Relaxed crystal structures

Pd8AuTe2 (C2/m), relaxed in r2SCAN:
{"group": "C2/m", "cell": {"a": 15.137, "b": 4.116, "c": 6.325, "beta": 109.47}, "sites": [["Pd", "4i", 0.0859, 0, 0.4607], ["Pd", "4i", 0.1771, 0, 0.9345], ["Pd", "4i", 0.3582, 0, 0.7935], ["Pd", "4i", 0.4631, 0, 0.258], ["Au", "2a", 0, 0, 0], ["Te", "4i", 0.3056, 0, 0.337]]}

Pd8AuTe2 (Pnma), relaxed in r2SCAN:
{"group": "Pnma", "cell": {"a": 31.513, "b": 4.724, "c": 4.891}, "sites": [["Pd", "4c", 0.0219, 0.25, -0.0728], ["Te", "4c", 0.0696, 0.25, 0.4684], ["Pd", "4c", 0.1122, 0.25, 0.9528], ["Pd", "4c", 0.161, 0.25, 0.4568], ["Te", "4c", 0.1996, 0.25, -0.029], ["Pd", "4c", 0.2527, 0.25, 0.5512], ["Pd", "4c", 0.2953, 0.25, 0.0582], ["Pd", "4c", 0.3418, 0.25, 0.5692], ["Pd", "4c", 0.3869, 0.25, 1.0655], ["Au", "4c", 0.4324, 0.25, 0.5558], ["Pd", "4c", 0.4772, 0.25, 0.0692]]}

Pd2InTe (P21/c), relaxed in r2SCAN:
{"group": "P2_1/c", "cell": {"a": 8.663, "b": 6.623, "c": 5.913, "beta": 98.31}, "sites": [["Pd", "4e", 0.1377, 0.2013, 0.0141], ["Pd", "4e", 0.339, 0.7083, 0.5816], ["In", "4e", 0.1024, 0.6014, 0.8171], ["Te", "4e", 0.36, 0.0705, 0.7677]]}

Pd2InTe (P-6m2), relaxed in r2SCAN:
{"group": "P-6m2", "cell": {"a": 4.09, "c": 5.714}, "sites": [["Pd", "2g", 0, 0, 0.2499], ["In", "1c", "1/3", "2/3", 0], ["Te", "1f", "2/3", "1/3", 0.5]]}

Pd2InSb (Pmn21), no spin, relaxed in r2SCAN:
{"group": "Pmn2_1", "cell": {"a": 3.942, "b": 6.142, "c": 6.444}, "sites": [["Pd", "2a", 0, 0.7532, 0.19], ["Pd", "2a", 0, 0.2682, 0.3117], ["In", "2a", 0, 0.9475, 0.5991], ["Sb", "2a", 0, 0.4325, 0.915]]}
